Relaxed structures: Pmn21 AgCd2GaS4(010) on Pc Ag2ZnSiS4(010)

1 cell of AgCd2GaS4(010) on 1 of Ag2ZnSiS4(010), with [001] along [100]; the film is strained by −2.9% and −3.7% in the plane and +3.8% along its normal. The learned potential PET-MAD placed the film on the substrate, for up to three pairs of terminations. DFT then relaxed up to 6 Å on each side of the interface, with the rest of the substrate held and the rest of the film rigid, and the same atoms of each slab alone.

The interface (20 Ag, 16 Cd, 8 Ga, 56 S, 6 Si and 6 Zn atoms), relaxed in r2SCAN+rVV10:
112
Lattice="6.4021 0 0 -0.0649 7.8577 0 0 0 60.48" pbc="T T F"
S 3.693 6.219 7.044
S 4.041 1.838 7.369
Ag 5.93 5.83 7.924
S 1.083 0.064 7.971
Zn 6.156 1.883 8.109
Si 3.239 0.031 8.184
Ag 3.35 4.118 8.397
S 0.747 3.829 8.742
Ag -0.065 7.834 10.325
S 3.788 7.838 10.271
Si 0.008 3.986 10.747
S 4.279 4.074 10.817
Zn 3.191 5.993 11.522
Ag 3.086 1.981 11.581
S 0.851 5.757 11.572
S 0.596 2.172 11.717
S 3.778 6.128 13.794
Ag 6.261 5.905 13.928
S 4.054 1.79 13.951
Zn 6.378 2.027 13.967
S 1.091 0.139 14.719
Si 3.217 0.037 14.818
Ag 3.169 3.929 15.022
S 0.648 3.872 15.194
S 3.817 7.801 16.845
Ag 0 0 17.017
Si -0.017 3.966 17.221
S 4.26 4.068 17.32
Ag 3.092 1.976 18.111
S 0.821 5.719 18.088
Zn 3.145 5.955 18.072
S 0.61 2.199 18.245
S 3.759 6.102 20.319
Ag 6.234 5.961 20.439
S 4.069 1.76 20.479
Zn -0.01 2.052 20.502
S 1.093 0.157 21.245
Si 3.216 0.013 21.352
Ag 3.154 3.888 21.513
S 0.637 3.924 21.697
S 3.801 7.744 23.381
Ag 6.32 7.744 23.52
Si 6.362 3.903 23.722
S 4.242 4.034 23.812
Ag 3.095 1.924 24.606
S 0.597 2.132 24.674
S 0.816 5.652 24.668
Zn 3.183 5.905 24.66
S 3.788 6.088 26.885
S 3.792 1.928 27.022
Cd 6.263 2.052 27.132
Cd 6.274 5.814 27.091
S 0.893 0.007 28.112
Ga 3.151 0.073 28.07
Ag 3.227 4.043 28.235
S 0.706 3.954 28.536
S 3.837 7.817 30.217
Ag 0.015 0.015 30.471
S 4.07 3.917 30.604
Ga 6.321 3.943 30.67
Cd 3.161 1.858 31.691
Cd 3.106 5.932 31.713
S 0.644 2.087 31.752
S 0.594 5.805 31.762
S 3.83 1.845 34.139
S 3.787 6.005 34.142
Cd 6.344 2.011 34.175
Cd 6.3 5.824 34.186
S 0.832 7.854 35.299
Ga 3.083 7.851 35.254
Ag 3.172 3.916 35.405
S 0.665 3.924 35.648
S 3.831 7.853 37.401
Ag -0.065 7.842 37.643
S 4.066 3.924 37.749
Ga 6.317 3.923 37.795
Cd 3.134 1.898 38.868
S 0.62 2.074 38.902
S 0.592 5.774 38.914
Cd 3.107 5.938 38.87
S 3.83 1.845 41.305
Cd 6.344 2.011 41.341
S 3.787 6.005 41.309
Cd 6.3 5.824 41.352
Ga 3.083 7.851 42.42
S 0.832 7.854 42.465
Ag 3.172 3.916 42.571
S 0.665 3.924 42.814
S 3.831 7.853 44.568
Ag -0.065 7.842 44.809
S 4.066 3.924 44.915
Ga 6.317 3.923 44.962
Cd 3.134 1.898 46.035
Cd 3.107 5.938 46.037
S 0.62 2.074 46.068
S 0.592 5.774 46.08
S 3.83 1.845 48.471
Cd 6.344 2.011 48.507
Cd 6.3 5.824 48.518
S 3.787 6.005 48.475
Ga 3.072 7.851 49.53
S 0.818 7.854 49.642
Ag 3.112 3.916 49.792
S 0.583 3.922 50.037
S 3.968 0.001 51.641
Ag 0.055 7.833 52.072
S 4 3.924 52.163
Ga 6.274 3.915 52.279
Cd 2.657 1.895 52.55
Cd 2.646 5.942 52.564
S 0.433 2.075 53.438
S 0.417 5.755 53.447

The strained slab of Pmn21 AgCd2GaS4(010) alone (8 Ag, 16 Cd, 8 Ga and 32 S atoms), relaxed in r2SCAN+rVV10:
64
Lattice="6.4021 0 0 -0.0649 7.8577 0 0 0 40.32" pbc="T T F"
S 3.719 1.854 6.817
S 3.666 5.999 6.811
Cd 5.929 2.025 7.748
Cd 5.872 5.805 7.747
Ga 3.095 7.851 7.948
S 0.821 7.849 8.04
Ag 3.338 3.921 8.209
S 0.794 3.935 8.681
S 3.814 7.854 10.181
Ag -0.059 7.843 10.412
S 4.107 3.925 10.655
Ga 6.367 3.927 10.806
Cd 3.181 1.858 11.726
Cd 3.155 5.98 11.728
S 0.651 2.023 11.812
S 0.624 5.832 11.823
S 3.825 1.845 14.186
Cd 6.339 2.011 14.222
Cd 6.295 5.824 14.233
S 3.782 6.005 14.19
S 0.827 7.854 15.347
Ga 3.078 7.851 15.301
Ag 3.167 3.915 15.453
S 0.661 3.924 15.696
S 3.826 7.853 17.449
Ag 6.333 7.841 17.691
S 4.061 3.924 17.796
Ga 6.312 3.923 17.843
Cd 3.129 1.897 18.916
S 0.615 2.074 18.95
Cd 3.102 5.937 18.918
S 0.587 5.774 18.961
S 3.825 1.845 21.353
Cd 6.339 2.011 21.388
Cd 6.295 5.824 21.399
S 3.782 6.005 21.356
S 0.827 7.854 22.513
Ga 3.078 7.851 22.468
Ag 3.167 3.915 22.619
S 0.661 3.924 22.862
S 3.826 7.853 24.615
Ag 6.333 7.841 24.857
S 4.061 3.924 24.963
Ga 6.312 3.923 25.009
Cd 3.129 1.897 26.082
S 0.615 2.074 26.116
S 0.587 5.774 26.127
Cd 3.102 5.937 26.084
S 3.825 1.845 28.519
S 3.782 6.005 28.523
Cd 6.339 2.011 28.555
Cd 6.295 5.824 28.566
Ga 3.068 7.851 29.578
S 0.813 7.854 29.689
Ag 3.107 3.916 29.839
S 0.578 3.922 30.084
S 3.963 0.001 31.688
Ag 0.05 7.833 32.12
S 3.995 3.924 32.21
Ga 6.269 3.914 32.326
Cd 2.653 1.894 32.597
Cd 2.641 5.941 32.612
S 0.428 2.075 33.486
S 0.413 5.755 33.495
